Relaxed crystal structures

In3P2 (R-3m), relaxed in r2SCAN+rVV10:
{"group": "R-3m", "cell": {"a": 3.903, "c": 25.163}, "sites": [["In", "3a", 0, 0, 0], ["In", "6c", 0, 0, 0.2115], ["P", "6c", 0, 0, 0.3971]]}

In3P2 (R-3m), relaxed in r2SCAN+rVV10:
{"group": "R-3m", "cell": {"a": 4.056, "c": 53.142}, "sites": [["In", "6c", 0, 0, 0.0263], ["In", "6c", 0, 0, 0.2413], ["In", "6c", 0, 0, 0.1471], ["P", "6c", 0, 0, 0.2882], ["P", "6c", 0, 0, 0.4489]]}

In3P2 (P-4m2), relaxed in r2SCAN+rVV10:
{"group": "P-4m2", "cell": {"a": 4.111, "c": 30.468}, "sites": [["In", "1a", 0, 0, 0], ["In", "2f", 0.5, 0.5, 0.0979], ["In", "2e", 0, 0, 0.1958], ["In", "2f", 0.5, 0.5, 0.2938], ["In", "2e", 0, 0, 0.3955], ["In", "2f", 0.5, 0.5, 0.4479], ["In", "1d", 0, 0, 0.5], ["P", "2g", 0, 0.5, 0.049], ["P", "2g", 0, 0.5, 0.8531], ["P", "2g", 0, 0.5, 0.2448], ["P", "2g", 0, 0.5, 0.6567]]}

In3P2 (P3m1), relaxed in r2SCAN+rVV10:
{"group": "P3m1", "cell": {"a": 4.137, "c": 35.24}, "sites": [["In", "1a", 0, 0, 0], ["P", "1b", "1/3", "2/3", 0.0281], ["In", "1b", "1/3", "2/3", 0.1004], ["P", "1c", "2/3", "1/3", 0.1251], ["In", "1c", "2/3", "1/3", 0.1972], ["P", "1a", 0, 0, 0.2219], ["In", "1a", 0, 0, 0.2941], ["P", "1b", "1/3", "2/3", 0.3187], ["In", "1b", "1/3", "2/3", 0.3909], ["P", "1c", "2/3", "1/3", 0.4155], ["In", "1c", "2/3", "1/3", 0.4877], ["P", "1a", 0, 0, 0.5123], ["In", "1a", 0, 0, 0.5845], ["P", "1b", "1/3", "2/3", 0.6091], ["In", "1b", "1/3", "2/3", 0.6813], ["P", "1c", "2/3", "1/3", 0.7065], ["In", "1c", "2/3", "1/3", 0.779], ["In", "1a", 0, 0, 0.829], ["In", "1b", "1/3", "2/3", 0.8829], ["In", "1c", "2/3", "1/3", 0.9384]]}

In3P2 (P-4m2), relaxed in r2SCAN+rVV10:
{"group": "P-4m2", "cell": {"a": 4.145, "c": 119.553}, "sites": [["In", "1a", 0, 0, 0], ["In", "2f", 0.5, 0.5, 0.0247], ["In", "2e", 0, 0, 0.0495], ["In", "2f", 0.5, 0.5, 0.0742], ["In", "2e", 0, 0, 0.0989], ["In", "2f", 0.5, 0.5, 0.1236], ["In", "2e", 0, 0, 0.1484], ["In", "2f", 0.5, 0.5, 0.1731], ["In", "2e", 0, 0, 0.1978], ["In", "2f", 0.5, 0.5, 0.2225], ["In", "2e", 0, 0, 0.2473], ["In", "2f", 0.5, 0.5, 0.272], ["In", "2e", 0, 0, 0.2967], ["In", "2f", 0.5, 0.5, 0.3214], ["In", "2e", 0, 0, 0.3462], ["In", "2f", 0.5, 0.5, 0.3709], ["In", "2e", 0, 0, 0.3967], ["In", "2f", 0.5, 0.5, 0.4088], ["In", "2e", 0, 0, 0.4225], ["In", "2f", 0.5, 0.5, 0.4347], ["In", "2e", 0, 0, 0.4483], ["In", "2f", 0.5, 0.5, 0.4607], ["In", "2e", 0, 0, 0.474], ["In", "2f", 0.5, 0.5, 0.4869], ["In", "1d", 0, 0, 0.5], ["P", "2g", 0, 0.5, 0.0124], ["P", "2g", 0, 0.5, 0.9629], ["P", "2g", 0, 0.5, 0.0618], ["P", "2g", 0, 0.5, 0.9135], ["P", "2g", 0, 0.5, 0.1113], ["P", "2g", 0, 0.5, 0.864], ["P", "2g", 0, 0.5, 0.1607], ["P", "2g", 0, 0.5, 0.8146], ["P", "2g", 0, 0.5, 0.2102], ["P", "2g", 0, 0.5, 0.7651], ["P", "2g", 0, 0.5, 0.2596], ["P", "2g", 0, 0.5, 0.7157], ["P", "2g", 0, 0.5, 0.3091], ["P", "2g", 0, 0.5, 0.6662], ["P", "2g", 0, 0.5, 0.3585], ["P", "2g", 0, 0.5, 0.6165]]}

In3P2 (Cmc21), relaxed in r2SCAN+rVV10:
{"group": "Cmc2_1", "cell": {"a": 4.19, "b": 42.699, "c": 5.872}, "sites": [["In", "4a", 0, 0.0274, 0.97], ["In", "4a", 0, 0.5173, 0.3349], ["In", "4a", 0, 0.5784, 0.5221], ["P", "4a", 0, 0.0807, 0.7761], ["In", "4a", 0, 0.1287, 0.0328], ["P", "4a", 0, 0.628, 0.2799], ["In", "4a", 0, 0.6767, 0.5321], ["P", "4a", 0, 0.1772, 0.7801], ["In", "4a", 0, 0.2258, 0.0317], ["P", "4a", 0, 0.7255, 0.2805]]}

In3P (Cmc21), no spin, relaxed in r2SCAN+rVV10:
{"group": "Cmc2_1", "cell": {"a": 4.178, "b": 68.241, "c": 5.929}, "sites": [["In", "4a", 0, -0.0132, 0.6322], ["In", "4a", 0, 0.5489, 0.1505], ["In", "4a", 0, 0.5186, 0.54], ["In", "4a", 0, 0.0747, 0.369], ["In", "4a", 0, 0.0461, -0.2413], ["In", "4a", 0, 0.582, 0.7812], ["In", "4a", 0, 0.6069, 0.3467], ["In", "4a", 0, 0.1087, 0.9753], ["In", "4a", 0, 0.6438, 0.5673], ["P", "4a", 0, 0.1438, 0.8198], ["In", "4a", 0, 0.174, 0.0747], ["P", "4a", 0, 0.6743, 0.3209], ["In", "4a", 0, 0.7046, 0.5738], ["P", "4a", 0, 0.2043, 0.8218], ["In", "4a", 0, 0.2347, 0.073], ["P", "4a", 0, 0.7349, 0.3216]]}

In3P2 (Cmc21), relaxed in r2SCAN+rVV10:
{"group": "Cmc2_1", "cell": {"a": 4.165, "b": 168.305, "c": 5.9}, "sites": [["In", "4a", 0, 0.9945, 0.6322], ["In", "4a", 0, 0.5199, 0.1514], ["In", "4a", 0, 0.5075, 0.5429], ["In", "4a", 0, 0.0305, 0.3662], ["In", "4a", 0, 0.0188, 0.7552], ["In", "4a", 0, 0.5334, 0.7813], ["In", "4a", 0, 0.5436, 0.346], ["In", "4a", 0, 0.0444, 0.9724], ["In", "4a", 0, 0.5586, 0.565], ["P", "4a", 0, 0.0586, 0.8191], ["In", "4a", 0, 0.0709, 0.0726], ["P", "4a", 0, 0.571, 0.3199], ["In", "4a", 0, 0.5833, 0.5716], ["P", "4a", 0, 0.0832, 0.8207], ["In", "4a", 0, 0.0956, 0.0706], ["P", "4a", 0, 0.5957, 0.3202], ["In", "4a", 0, 0.608, 0.5705], ["P", "4a", 0, 0.108, 0.8202], ["In", "4a", 0, 0.1203, 0.0703], ["P", "4a", 0, 0.6203, 0.32], ["In", "4a", 0, 0.6327, 0.5703], ["P", "4a", 0, 0.1327, 0.8199], ["In", "4a", 0, 0.145, 0.0702], ["P", "4a", 0, 0.645, 0.3198], ["In", "4a", 0, 0.6574, 0.5701], ["P", "4a", 0, 0.1574, 0.8198], ["In", "4a", 0, 0.1697, 0.07], ["P", "4a", 0, 0.6697, 0.3197], ["In", "4a", 0, 0.6821, 0.57], ["P", "4a", 0, 0.1821, 0.8196], ["In", "4a", 0, 0.1944, 0.0699], ["P", "4a", 0, 0.6944, 0.3196], ["In", "4a", 0, 0.7068, 0.5699], ["P", "4a", 0, 0.2068, 0.8195], ["In", "4a", 0, 0.2191, 0.0699], ["P", "4a", 0, 0.7191, 0.3195], ["In", "4a", 0, 0.7315, 0.5699], ["P", "4a", 0, 0.2315, 0.8195], ["In", "4a", 0, 0.2438, 0.0698], ["P", "4a", 0, 0.7438, 0.3195]]}

In3P2 (Pm), relaxed in r2SCAN+rVV10:
{"group": "Pm", "cell": {"a": 7.204, "b": 4.177, "c": 68.649, "beta": 87.71}, "sites": [["In", "1a", 0, 0, 0], ["In", "1b", 0.5119, 0.5, 0.001], ["P", "1a", 0.333, 0, 0.0121], ["P", "1b", 0.8384, 0.5, 0.0141], ["In", "1a", 0.3224, 0, 0.0497], ["In", "1b", 0.8241, 0.5, 0.051], ["P", "1a", 0.65, 0, 0.0627], ["P", "1b", 0.155, 0.5, 0.0626], ["In", "1a", 0.6373, 0, 0.0999], ["In", "1b", 0.1401, 0.5, 0.0998], ["P", "1a", -0.0321, 0, 0.112], ["P", "1b", 0.468, 0.5, 0.1124], ["In", "1a", -0.0459, 0, 0.1492], ["In", "1b", 0.454, 0.5, 0.1495], ["P", "1a", 0.2828, 0, 0.1617], ["P", "1b", 0.7837, 0.5, 0.1616], ["In", "1a", 0.2691, 0, 0.1989], ["In", "1b", 0.7696, 0.5, 0.1988], ["P", "1a", 0.5986, 0, 0.2111], ["P", "1b", 0.0985, 0.5, 0.2112], ["In", "1a", 0.5847, 0, 0.2483], ["In", "1b", 0.0846, 0.5, 0.2484], ["P", "1a", -0.0863, 0, 0.2607], ["P", "1b", 0.4139, 0.5, 0.2607], ["In", "1a", -0.1002, 0, 0.2978], ["In", "1b", 0.3999, 0.5, 0.2978], ["P", "1a", 0.2291, 0, 0.3101], ["P", "1b", 0.7291, 0.5, 0.3102], ["In", "1a", 0.2151, 0, 0.3473], ["In", "1b", 0.7151, 0.5, 0.3473], ["P", "1a", 0.5443, 0, 0.3597], ["P", "1b", 0.0443, 0.5, 0.3596], ["In", "1a", 0.5303, 0, 0.3968], ["In", "1b", 0.0304, 0.5, 0.3968], ["P", "1a", -0.1405, 0, 0.4091], ["P", "1b", 0.3595, 0.5, 0.4092], ["In", "1a", -0.1544, 0, 0.4463], ["In", "1b", 0.3455, 0.5, 0.4463], ["P", "1a", 0.1747, 0, 0.4587], ["P", "1b", 0.6748, 0.5, 0.4586], ["In", "1a", 0.1606, 0, 0.4958], ["In", "1b", 0.6608, 0.5, 0.4958], ["P", "1a", 0.49, 0, 0.5081], ["P", "1b", -0.0102, 0.5, 0.5082], ["In", "1a", 0.476, 0, 0.5452], ["In", "1b", -0.0242, 0.5, 0.5453], ["P", "1a", -0.1952, 0, 0.5577], ["P", "1b", 0.3054, 0.5, 0.5576], ["In", "1a", -0.2095, 0, 0.5949], ["In", "1b", 0.2917, 0.5, 0.5947], ["P", "1a", 0.1205, 0, 0.6069], ["P", "1b", 0.6201, 0.5, 0.6073], ["In", "1a", 0.1066, 0, 0.6441], ["In", "1b", 0.6061, 0.5, 0.6445], ["P", "1a", 0.4341, 0, 0.6568], ["P", "1b", -0.0631, 0.5, 0.6565], ["In", "1a", 0.4185, 0, 0.6939], ["In", "1b", -0.0751, 0.5, 0.6936], ["P", "1a", -0.2491, 0, 0.7052], ["P", "1b", 0.2508, 0.5, 0.7069], ["In", "1a", -0.2632, 0, 0.7421], ["In", "1b", 0.2358, 0.5, 0.7445], ["P", "1a", 0.061, 0, 0.7561], ["P", "1b", 0.5702, 0.5, 0.7557], ["In", "1a", 0.364, 0, 0.8061], ["In", "1b", 0.6508, 0.5, 0.7922], ["In", "1a", 0.9568, 0, 0.7926], ["In", "1a", -0.171, 0, 0.8462], ["In", "1a", 0.2615, 0, 0.8528], ["In", "1a", 0.694, 0, 0.8901], ["In", "1a", 0.1507, 0, 0.9101], ["In", "1a", 0.5149, 0, 0.9302], ["In", "1a", -0.0678, 0, 0.9588], ["In", "1b", 0.0677, 0.5, 0.8228], ["In", "1b", 0.5405, 0.5, 0.8363], ["In", "1b", -0.0092, 0.5, 0.8769], ["In", "1b", 0.4043, 0.5, 0.8826], ["In", "1b", 0.8512, 0.5, 0.923], ["In", "1b", 0.2197, 0.5, 0.948], ["In", "1b", 0.614, 0.5, 0.9607]]}

In3P2 (Cm), relaxed in r2SCAN+rVV10:
{"group": "Cm", "cell": {"a": 60.563, "b": 4.15, "c": 4.167, "beta": 94.08}, "sites": [["In", "2a", 0, 0, 0], ["In", "2a", 0.0323, 0, 0.5389], ["In", "2a", 0.0786, 0, 0.8096], ["In", "2a", 0.1582, 0, 0.1551], ["In", "2a", 0.2557, 0, 0.2552], ["In", "2a", 0.3533, 0, 0.356], ["In", "2a", 0.4508, 0, 0.4575], ["In", "2a", 0.5604, 0, 0.2432], ["In", "2a", 0.6086, 0, 0.5879], ["In", "2a", 0.707, 0, 0.7045], ["In", "2a", 0.8045, 0, 0.8056], ["In", "2a", 0.902, 0, 0.9062], ["P", "2a", 0.1825, 0, 0.6799], ["P", "2a", 0.28, 0, 0.7803], ["P", "2a", 0.3776, 0, 0.8811], ["P", "2a", 0.4753, 0, 0.9828], ["P", "2a", 0.6336, 0, 0.1188], ["P", "2a", 0.7313, 0, 0.2297], ["P", "2a", 0.8288, 0, 0.3307], ["P", "2a", 0.9263, 0, 0.4314]]}

In3P2 (Cm), no spin, relaxed in r2SCAN+rVV10:
{"group": "Im", "cell": {"a": 238.56, "b": 4.158, "c": 4.158, "beta": 89.77}, "sites": [["In", "2a", 0, 0, 0], ["In", "2a", 0.0085, 0, 0.5053], ["In", "2a", 0.5135, 0, 0.538], ["In", "2a", 0.5263, 0, 0.6948], ["In", "2a", 0.5393, 0, 0.913], ["In", "2a", 0.5524, 0, 1.0268], ["In", "2a", 0.5655, 0, 0.9032], ["In", "2a", 0.5786, 0, 0.6726], ["In", "2a", 0.5914, 0, 0.5223], ["In", "2a", 0.0209, 0, 0.6368], ["In", "2a", 0.0335, 0, 0.8422], ["In", "2a", 0.046, 0, 1.0018], ["In", "2a", 0.0586, 0, 1.0043], ["In", "2a", 0.0712, 0, 0.8313], ["In", "2a", 0.0838, 0, 0.6224], ["In", "2a", 0.0962, 0, 0.4903], ["In", "2a", 0.6045, 0, 1.1055], ["In", "2a", 0.117, 0, 0.0908], ["In", "2a", 0.1417, 0, 0.0861], ["In", "2a", 0.1664, 0, 0.0803], ["In", "2a", 0.1911, 0, 0.0746], ["In", "2a", 0.2158, 0, 0.0688], ["In", "2a", 0.2405, 0, 0.0629], ["In", "2a", 0.2652, 0, 0.0571], ["In", "2a", 0.2899, 0, 0.0513], ["In", "2a", 0.3146, 0, 0.0456], ["In", "2a", 0.3393, 0, 0.0399], ["In", "2a", 0.364, 0, 0.0342], ["In", "2a", 0.3887, 0, 0.0286], ["In", "2a", 0.4134, 0, 0.0231], ["In", "2a", 0.4381, 0, 0.0176], ["In", "2a", 0.4628, 0, 0.0122], ["In", "2a", 0.4875, 0, 0.0078], ["In", "2a", 0.6294, 0, 0.089], ["In", "2a", 0.6541, 0, 0.0832], ["In", "2a", 0.6788, 0, 0.0775], ["In", "2a", 0.7035, 0, 0.0717], ["In", "2a", 0.7282, 0, 0.0659], ["In", "2a", 0.7529, 0, 0.06], ["In", "2a", 0.7776, 0, 0.0542], ["In", "2a", 0.8023, 0, 0.0484], ["In", "2a", 0.827, 0, 0.0427], ["In", "2a", 0.8517, 0, 0.037], ["In", "2a", 0.8764, 0, 0.0314], ["In", "2a", 0.9011, 0, 0.0259], ["In", "2a", 0.9258, 0, 0.0204], ["In", "2a", 0.9505, 0, 0.0149], ["In", "2a", 0.9752, 0, 0.0096], ["P", "2a", 0.6108, 0, 0.6006], ["P", "2a", 0.1232, 0, 0.5897], ["P", "2a", 0.1479, 0, 0.5847], ["P", "2a", 0.1726, 0, 0.5789], ["P", "2a", 0.1973, 0, 0.5732], ["P", "2a", 0.222, 0, 0.5674], ["P", "2a", 0.2467, 0, 0.5615], ["P", "2a", 0.2714, 0, 0.5557], ["P", "2a", 0.2961, 0, 0.5499], ["P", "2a", 0.3208, 0, 0.5442], ["P", "2a", 0.3455, 0, 0.5385], ["P", "2a", 0.3702, 0, 0.5328], ["P", "2a", 0.3949, 0, 0.5273], ["P", "2a", 0.4196, 0, 0.5217], ["P", "2a", 0.4443, 0, 0.5163], ["P", "2a", 0.469, 0, 0.5109], ["P", "2a", 0.4937, 0, 0.5065], ["P", "2a", 0.6355, 0, 0.5876], ["P", "2a", 0.6602, 0, 0.5818], ["P", "2a", 0.6849, 0, 0.5761], ["P", "2a", 0.7096, 0, 0.5703], ["P", "2a", 0.7343, 0, 0.5644], ["P", "2a", 0.759, 0, 0.5586], ["P", "2a", 0.7837, 0, 0.5528], ["P", "2a", 0.8084, 0, 0.547], ["P", "2a", 0.8331, 0, 0.5413], ["P", "2a", 0.8578, 0, 0.5356], ["P", "2a", 0.8825, 0, 0.53], ["P", "2a", 0.9072, 0, 0.5245], ["P", "2a", 0.9319, 0, 0.519], ["P", "2a", 0.9566, 0, 0.5135], ["P", "2a", 0.9813, 0, 0.5082]]}
